Relaxed structures: amorphous Al65Hf19Ti16 oxide

A learned potential made each cell by melting and quenching, and DFT then relaxed it at 0 K.

A cell of the glass, with its volume free (Al24Hf7O62Ti6), relaxed in r2SCAN+rVV10:
99
Lattice="10.2172 0 0 0 10.2172 0 0 0 10.2172" pbc="T T T"
O 10.186 0.102 0.002
O 3.554 2.022 0.034
Al 7.386 3.531 0.108
Al 8.402 0.43 0.196
Ti 1.654 1.117 0.452
O 8.281 8.798 0.542
O 5.967 2.543 0.728
Al 5.56 6.42 0.846
Hf 2.546 6.392 0.941
Al 4.276 9.273 0.946
O 4.41 4.994 1.078
Al 9.238 5.409 1.064
O 4.21 7.553 1.067
Al 4.232 3.17 1.328
O 5.555 0.136 1.383
O 7.524 4.744 1.453
O 2.796 9.951 1.481
O 0.79 5.215 1.573
O 1.031 7.884 1.681
O 7.97 1.048 1.783
Al 8.054 8.047 2.134
O 6.555 7.021 2.244
O 0.759 0.66 2.368
O 2.43 2.893 2.356
Al 6.304 1.387 2.495
O 9.063 6.598 2.493
Al 1.595 9.367 2.584
Al 0.964 3.816 2.655
Al 9.365 1.099 2.819
O 9.66 2.974 2.769
O 4.709 2.356 2.913
Al 7.038 5.471 3.042
O 2.744 6.309 3.097
O 8.814 9.246 3.18
O 7.051 2.775 3.533
Hf 0.664 6.743 3.538
O 5.511 4.956 3.887
O 6.219 0.119 3.975
Ti 3.088 2.08 4.066
O 0.873 4.831 4.144
O 1.619 8.552 4.14
O 3.439 0.194 4.34
Al 8.627 3.242 4.261
O 8.133 5.023 4.364
O 8.86 1.301 4.498
Al 5.785 3.304 4.599
Hf 3.827 5.791 4.699
O 3.19 3.858 4.777
O 7.372 7.642 5.005
Hf 7.924 9.554 4.958
O 1.505 1.868 5.2
O 4.133 7.829 5.313
O 4.7 2.114 5.389
O 9.97 7.083 5.397
Al 2.786 9.079 5.433
Ti 5.121 0.406 5.496
Al 8.382 6.33 5.523
O 9.724 3.274 5.627
Al 10.021 1.409 5.88
Hf 1.37 3.904 6.039
O 9.736 9.795 5.962
O 6.798 3.363 6.169
O 6.826 0.554 6.348
O 2.421 5.752 6.294
O 5.359 5.726 6.484
Al 5.1 7.427 6.772
Al 0.069 8.294 6.751
O 1.822 8.657 6.912
O 3.82 10.121 6.869
Al 6.636 4.791 7.224
O 8.157 5.763 7.207
O 6.384 8.433 7.305
O 2.642 2.941 7.407
O 9.379 1.761 7.551
Hf 7.26 1.94 7.744
O 0.354 4.264 7.846
O 0.421 6.898 7.948
Ti 2.293 6.5 8.024
O 3.875 7.509 8.002
O 9 8.626 8.176
Ti 3.42 1.679 8.258
O 5.275 1.783 8.324
Al 3.084 9.134 8.36
Al 9.495 5.572 8.468
O 6.775 3.876 8.679
O 2.104 0.435 8.858
Al 9.9 2.91 8.923
Ti 7.211 8.445 8.865
O 7.013 0.158 9.235
O 2.467 5.415 9.409
O 4.421 9.712 9.465
O 6.427 6.981 9.642
O 2.077 7.969 9.577
O 8.333 2.107 9.678
O 9.075 4.322 9.798
Hf 0.064 8.333 9.802
Al 5.435 0.976 9.968
O 9.346 6.608 10.006
O 0.878 2.593 10.187

A cell of the glass, with its volume free (Al24Hf7O62Ti6), relaxed in r2SCAN+rVV10:
99
Lattice="10.3706 0 0 0 10.3706 0 0 0 10.3706" pbc="T T T"
Al 7.251 1.601 0.132
O 1.367 10.313 0.077
O 3.983 0.74 0.235
O 8.181 5.522 0.189
O 4.893 8.836 0.192
O 7.266 10.24 0.749
Al 1.493 3.969 0.845
O 0.192 2.64 1.032
Al 5.47 0.083 1.054
O 2.685 8.313 1.142
O 4.939 6.345 1.347
O 6.074 1.814 1.43
O 8.949 7.35 1.516
O 0.286 5.287 1.599
Hf 0.855 7.376 1.619
Hf 8.799 9.437 1.765
Ti 4.221 7.969 2.096
Hf 8.551 5.266 2.175
O 6.908 4.134 2.4
O 2.118 3.817 2.572
O 0.365 9.096 2.562
O 5.225 9.519 2.56
O 9.073 0.829 2.708
Al 10.311 2.075 2.651
Ti 5.433 5.49 2.834
Al 5.961 2.65 2.984
O 1.968 6.672 3.064
O 7.094 6.425 3.221
O 9.623 3.581 3.342
O 1.469 1.493 3.379
O 4.446 1.491 3.427
O 4.619 3.895 3.351
Al 3.117 2.663 3.547
O 3.093 8.952 3.612
O 4.517 6.9 3.725
Hf 0.96 5.037 3.815
O 9.577 6.217 3.807
O 8.073 8.843 3.761
Al 4.304 10.232 4.074
O 7.27 2.112 4.226
Hf 1.24 9.967 4.212
Ti 8.087 7.142 4.572
Al 2.856 7.327 4.588
Hf 7.804 0.262 4.733
Ti 8.78 3.44 5.122
O 2.429 5.621 5.113
O 9.866 0.221 5.198
O 1.242 8.176 5.221
O 5.7 9.924 5.192
O 2.903 0.255 5.338
O 2.985 2.94 5.332
O 7.569 4.686 5.319
O 0.213 4.201 5.616
Al 3.388 4.517 6.029
O 6.783 7.357 6.069
O 3.755 7.836 6.111
O 9.139 7.136 6.212
Al 5.408 8.447 6.176
O 4.943 5.032 6.379
Al 2.782 1.559 6.48
Al 6.372 4.177 6.616
Al 0.32 7.787 6.632
O 6.105 2.45 6.72
O 8.9 2.612 6.692
O 7.703 0.199 6.751
O 1.133 1.862 7.074
Al 0.877 3.631 7.184
Hf 9.638 0.765 7.264
Ti 5.845 0.86 7.469
O 1.483 6.8 7.55
Al 7.879 6.779 7.482
O 2.53 4.308 7.574
O 0.04 9.223 7.636
Al 3.033 7.692 7.718
O 3.894 1.389 7.83
O 7.363 5.035 7.83
O 5.336 9.137 7.792
O 0.035 4.283 8.615
O 9.356 6.511 8.621
O 4.176 6.705 8.707
O 2.513 9.019 8.714
Al 3.555 4.985 9.012
Al 0.763 5.978 8.975
O 7.14 7.53 9.006
O 9.806 1.139 9.149
O 6.261 1.153 9.121
Ti 8.546 4.438 9.128
Al 5.451 7.97 9.142
Al 0.586 9.119 9.341
Al 3.84 2.156 9.5
O 4.599 3.713 9.484
O 2.175 2.627 10.002
O 8.115 2.98 9.963
O 0.785 7.432 10
Al 0.786 1.56 10.144
O 2.096 5.241 10.052
Al 8.619 7.329 10.057
O 9.328 9.032 10.182
Al 3.064 9.609 10.288

A cell of the glass, with its volume free (Al24Hf7O62Ti6), relaxed in r2SCAN+rVV10:
99
Lattice="10.3798 0 0 0 10.3798 0 0 0 10.3798" pbc="T T T"
O 1.061 0.942 0.007
O 8.259 5.595 0.219
O 7.226 2.906 0.407
O 6.352 0.582 0.507
O 3.752 1.144 0.527
O 4.678 3.868 0.535
O 4.737 8.809 0.542
Al 6.756 6.51 0.576
O 1.738 3.606 0.658
O 0.961 8.501 0.85
O 7.198 8.133 0.948
O 9.693 2.252 1.001
Al 0.179 10.06 1.005
Al 0.116 7.019 1.186
Al 7.772 4.295 1.273
Al 1 2.143 1.648
O 8.888 10.195 1.635
O 6.405 5.344 1.936
Hf 7.745 1.552 1.974
Hf 4.705 0.296 2.067
Al 1.834 4.583 2.153
O 3.45 5.122 2.239
O 0.723 5.863 2.346
O 1.093 0.481 2.397
O 5.552 2.31 2.382
O 9.244 7.327 2.383
Ti 4.936 4.154 2.458
O 8.312 3.606 2.733
Hf 7.878 8.766 2.847
O 6.514 10.312 2.898
O 1.403 3.177 3.111
O 3.502 9.075 3.126
O 3.514 1.048 3.607
O 6.296 7.778 3.593
Al 2.18 10.235 3.614
Al 9.891 6.304 3.761
O 8.116 1.661 4.063
O 4.167 3.753 4.299
O 4.746 6.135 4.336
O 10.028 4.644 4.452
Al 6.557 6.186 4.528
O 8.852 9.506 4.46
Ti 8.548 3.451 4.614
O 8.326 6.516 4.65
Hf 4.556 8.158 4.565
O 0.414 7.413 4.842
Al 3.852 2.166 4.874
Al 1.095 3.582 4.861
O 6.812 4.398 4.903
O 1.289 9.974 5.083
Al 8.362 0.58 5.411
O 10.232 2.43 5.439
Al 3.817 5.124 5.419
Al 10.198 8.992 5.523
O 2.284 2.365 5.627
O 2.031 5.027 5.596
O 3.009 7.424 5.752
O 5.177 1.978 6.007
O 4.547 9.548 6.045
O 6.409 7.104 6.145
Al 1.211 6.55 6.182
O 7.904 2.892 6.398
Al 6.11 3.503 6.443
Al 8.28 6.802 6.417
O 9.75 0.208 6.549
Ti 0.991 1.234 6.452
O 7.193 0.225 6.667
O 4.949 4.921 6.841
O 9.041 8.319 6.838
Al 5.471 0.443 6.907
O 10.021 5.883 6.951
Ti 3.041 8.708 7.192
O 2.437 0.128 7.278
O 1.324 7.821 7.481
Al 5.784 6.38 7.702
O 7.594 5.893 7.865
O 4.402 7.62 7.962
Al 8.025 2.581 8.109
Ti 8.583 9.703 8.09
O 0.948 1.931 8.167
O 6.334 3.022 8.264
O 4.814 0.647 8.538
Hf 9.321 5.454 8.763
O 7.085 9.014 8.776
O 8.657 1.138 8.865
O 3.463 2.917 8.947
O 9.357 3.511 8.881
Hf 2.737 1.045 9.081
O 2.653 8.882 9.217
Al 0.945 8.208 9.269
O 9.974 9.355 9.275
Al 10.111 1.969 9.58
O 5.655 6.475 9.603
O 0.2 6.621 9.816
Ti 3.956 7.506 9.794
Hf 5.422 2.241 9.934
O 2.966 5.991 9.926
Al 3.149 4.228 10.102
Al 6.354 9.3 10.31

A cell of the glass, with its volume free (Al24Hf7O62Ti6), relaxed in r2SCAN+rVV10:
99
Lattice="10.1955 0 0 0 10.1955 0 0 0 10.1955" pbc="T T T"
Ti 3.402 1.072 0.042
Ti 3.077 7.472 0.03
O 6.437 6.663 0.118
O 7.103 2.858 0.207
Al 0.157 5.71 0.177
Ti 0.544 1.297 0.706
O 1.581 6.924 0.825
Al 9.47 8.536 0.827
Al 6.114 8.241 1.095
O 1.965 0.253 1.316
O 5.146 4.245 1.269
O 4.252 7.671 1.45
O 7.89 8.417 1.569
O 4.138 1.575 1.651
O 6.592 1.214 1.827
O 1.13 2.785 1.878
Al 6.595 3.23 1.908
O 10.143 5.321 1.898
Hf 3.177 3.657 1.957
O 9.776 0.625 2.13
O 0.127 8.221 2.323
O 2.472 5.291 2.524
O 8.389 2.921 2.571
Al 10.004 3.729 2.612
Al 1.216 6.532 2.597
Al 5.009 0.47 2.728
Al 8.189 1.126 2.687
O 5.655 9.017 2.751
O 7.506 6.303 3.223
Hf 1.35 9.821 3.187
Al 4.137 8.063 3.298
O 3.398 9.993 3.53
O 2.235 7.799 3.619
Hf 8.619 7.977 3.553
O 6.026 3.689 3.666
O 7.971 9.931 3.702
O 3.44 3.307 3.959
O 4.826 6.558 4.065
O 5.666 1.13 4.234
Ti 6.345 5.453 4.245
O 0.1 6.504 4.204
O 0.317 3.848 4.305
O 0.939 1.167 4.448
O 10.128 9.017 4.706
Al 4.9 2.614 4.834
Al 1.2 7.702 5.241
O 4.721 8.733 5.175
Hf 6.634 9.814 5.202
Hf 1.893 2.789 5.362
O 8.037 4.821 5.45
Ti 9.812 5.132 5.481
O 7.505 7.982 5.472
Al 3.525 10.038 5.525
O 3.55 1.593 5.575
Al 10.094 0.411 5.823
O 8.339 0.938 5.899
Al 4.576 7.019 5.941
O 1.989 9.199 5.901
O 5.753 5.637 6.089
O 2.856 6.579 6.17
O 5.842 2.851 6.47
O 0.302 6.744 6.591
O 0.92 4.313 6.651
O 0.932 1.725 6.85
O 6.22 0.187 7.074
Al 6.879 4.556 7.064
Al 7.072 7.49 7.138
Al 7.339 1.684 7.159
O 3.132 3.399 7.347
O 3.712 10.026 7.327
O 10.077 9.664 7.364
Ti 1.707 6.071 7.545
O 5.349 7.824 7.48
O 8.023 3.269 7.669
O 7.685 5.989 7.752
Al 4.722 2.993 7.949
Hf 1.875 9.572 7.983
Al 5.101 9.476 8.3
Hf 1.456 3.033 8.444
O 5.67 4.354 8.544
O 1.881 7.644 8.514
O 7.823 8.342 8.476
Al 8.823 9.751 8.561
O 7.821 1.002 8.813
O 4.976 1.586 9.097
O 1.162 4.995 9.078
O 1.753 1.052 9.179
Al 8.425 3.34 9.383
Al 7.997 6.563 9.393
O 3.776 6.01 9.5
O 3.448 9.355 9.592
O 9.996 2.577 9.69
O 8.732 4.962 9.896
O 9.544 7.216 9.93
Al 5.301 5.299 10.004
O 5.937 9.598 10.03
O 9.838 9.888 10.003
Al 6.517 1.151 10.091
O 2.869 2.931 10.09

A cell of the glass, with its volume free (Al24Hf7O62Ti6), relaxed in r2SCAN+rVV10:
99
Lattice="10.3695 0 0 0 10.3695 0 0 0 10.3695" pbc="T T T"
O 7.588 2.958 0.09
O 9.35 5.433 0.136
O 6.664 5.65 0.216
Hf 5.47 7.469 0.272
O 7.646 7.964 0.492
O 0.148 2.738 0.682
Al 4.144 2.259 0.791
Al 0.249 6.295 1.003
O 4.988 3.933 1.125
Hf 3.026 5.114 1.074
O 10.172 7.995 1.199
O 7.484 0.364 1.373
Al 8.798 9.392 1.37
O 2.973 9.503 1.352
Al 1.21 9.182 1.498
O 4.292 6.5 1.613
O 2.722 3.053 1.711
O 0.037 0.126 1.764
O 4.998 1.123 1.871
Al 10.237 1.803 2.149
O 5.663 8.577 2.055
Al 4.449 9.849 2.193
O 1.26 5.456 2.29
Al 5.533 4.537 2.73
Ti 6.806 1.484 2.775
O 8.698 2.082 3.005
O 6.484 5.966 3.091
O 1.31 8.473 3.239
O 6.353 3.132 3.315
O 8.812 9.189 3.318
O 0.736 2.569 3.501
O 3.915 4.571 3.465
O 9.51 6.47 3.485
Al 5.583 7.501 3.465
Ti 2.574 2.96 3.614
O 3.994 9.385 3.795
Al 10.081 8.152 3.94
Al 0.695 5.645 3.98
O 6.607 0.389 4.163
Al 7.852 6.274 4.191
O 3.38 1.582 4.272
O 4.16 7.066 4.38
Al 2.692 8.157 4.353
O 6.981 7.826 4.628
Hf 9.151 3.079 4.717
Al 7.705 9.453 4.682
O 1.92 6.543 4.89
Al 3.753 0.125 5.117
O 7.935 4.798 5.125
O 2.46 3.964 5.195
O 0.079 4.54 5.173
Ti 3.599 5.483 5.243
O 2.367 9.465 5.605
O 9.887 7.818 5.657
O 7.691 2.404 5.943
O 5.406 5.425 6.037
O 5.054 0.057 6.225
O 10.293 2.161 6.167
O 8.16 10.328 6.161
Al 6.55 1.006 6.468
Hf 6.829 4.116 6.744
Hf 1.209 3.7 6.816
O 5.543 2.512 6.97
Al 9.409 0.9 7.069
Al 0.026 7.055 7.141
O 4.58 8.024 7.129
O 3.194 5.444 7.203
O 2.825 2.547 7.335
Al 1.858 9.429 7.258
O 0.24 10.097 7.646
O 0.661 5.468 7.692
Ti 4.967 6.444 7.741
O 1.584 7.762 7.735
Al 4.888 9.613 7.899
O 8.188 4.666 8.136
O 3.165 10.132 8.146
O 6.431 0.179 8.173
Ti 4.25 3.017 8.239
O 8.652 1.785 8.436
O 5.532 4.491 8.487
Al 2.223 6.269 8.556
O 6.512 7.114 8.614
O 9.422 7.598 8.563
O 0.663 2.998 8.676
Al 10.179 9.141 9.128
O 3.937 6.566 9.359
Hf 9.271 3.613 9.488
O 5.282 2.213 9.699
O 3.013 3.852 9.734
Ti 8.038 6.685 9.661
Hf 7.346 0.954 9.756
O 4.762 9.228 9.786
Al 3.012 9.936 9.935
O 8.911 9.989 9.946
O 1.332 9.282 9.991
Al 1.677 2.634 10.095
Al 6.165 4.017 10.131
O 2.841 1.324 10.262
O 1.628 6.118 10.266

A cell of the glass, with its volume free (Al24Hf7O62Ti6), relaxed in r2SCAN+rVV10:
99
Lattice="10.3422 0 0 0 10.3422 0 0 0 10.3422" pbc="T T T"
O 9.592 0.195 0.089
O 4.476 1.482 0.069
O 1.45 7.069 0.087
O 5.712 9.264 0.064
Al 1.749 3.828 0.252
O 9.281 5.967 0.45
O 7.003 1.736 0.595
O 3.88 6.166 0.624
O 3.416 3.604 0.8
O 6.301 6.112 0.768
O 2.906 0.013 1.123
Al 8.327 2.728 1.057
Ti 4.956 4.709 1.058
Al 0.473 1.128 1.233
Al 3.462 1.786 1.511
Al 2.348 6.463 1.476
O 1.225 4.927 1.573
O 7.888 9.62 1.933
O 8.038 4.219 1.977
O 9.316 1.727 2.145
O 1.788 2.19 2.229
Ti 9.643 5.446 2.19
O 0.584 10.065 2.426
Al 2.277 9.511 2.568
O 2.514 7.767 2.666
O 5.519 4.421 2.771
O 8.17 6.649 2.832
O 4.464 1.868 2.914
Al 7.465 8.325 3.055
Al 9.263 10.306 3.06
Al 7.081 5.259 3.209
O 3.109 5.419 3.182
O 0.348 6.49 3.271
O 10.05 3.907 3.443
Hf 1.659 3.845 3.477
O 7.047 1.914 3.649
O 5.965 9.014 3.86
O 3.169 10.161 3.913
O 5.952 6.442 4.019
Hf 5.468 0.731 4.124
Ti 8.545 2.688 4.147
Al 4.621 5.274 4.119
O 8.866 8.799 4.055
Al 2.16 6.752 4.228
Al 9.812 7.408 4.524
O 9.318 0.94 4.615
O 7.853 4.511 4.651
O 1.108 7.988 4.991
Al 2.722 1.037 5.059
O 2.007 2.653 5.078
Al 5.56 7.76 5.107
O 1.685 5.19 5.164
O 3.829 7.02 5.337
O 4.978 4.321 5.528
O 4.332 1.293 5.72
O 9.064 6.512 5.845
O 6.581 0.469 6.027
O 8.355 2.687 6.083
O 1.894 0.144 6.318
Ti 8.563 4.685 6.437
O 6.682 7.92 6.402
Al 1.163 8.905 6.439
Hf 8.508 0.68 6.498
Al 1.764 3.87 6.488
O 9.791 9.28 6.698
O 10.307 3.959 6.948
Al 3.294 6.551 7.031
Al 5.334 1.048 7.238
Ti 5.057 4.448 7.275
O 3.086 4.813 7.269
O 7.028 4.749 7.538
O 2.088 7.737 7.477
Hf 8.326 7.701 7.494
O 1.832 2.517 7.8
Al 2.338 0.846 7.891
O 5.043 2.766 7.899
O 9.743 1.302 8.028
O 4.752 6.395 8.045
O 3.982 0.293 8.21
O 9.108 5.826 8.245
O 8.194 9.566 8.438
O 6.579 1.018 8.603
Ti 0.019 2.967 8.602
Al 9.964 9.896 8.803
O 10.233 8.018 8.874
O 1.422 10.019 8.859
O 7.131 7.188 9.072
Al 1.815 8.291 9.2
O 0.976 4.687 9.276
Al 0.105 6.278 9.466
Al 5.804 2.263 9.589
O 3.512 8.473 9.637
Hf 7.65 5.27 9.662
O 8.82 3.422 9.789
Hf 5.209 7.35 9.803
O 5.978 3.986 9.986
Al 4.105 10.12 10.026
O 0.912 2.303 10.254
Hf 7.501 10.255 10.269
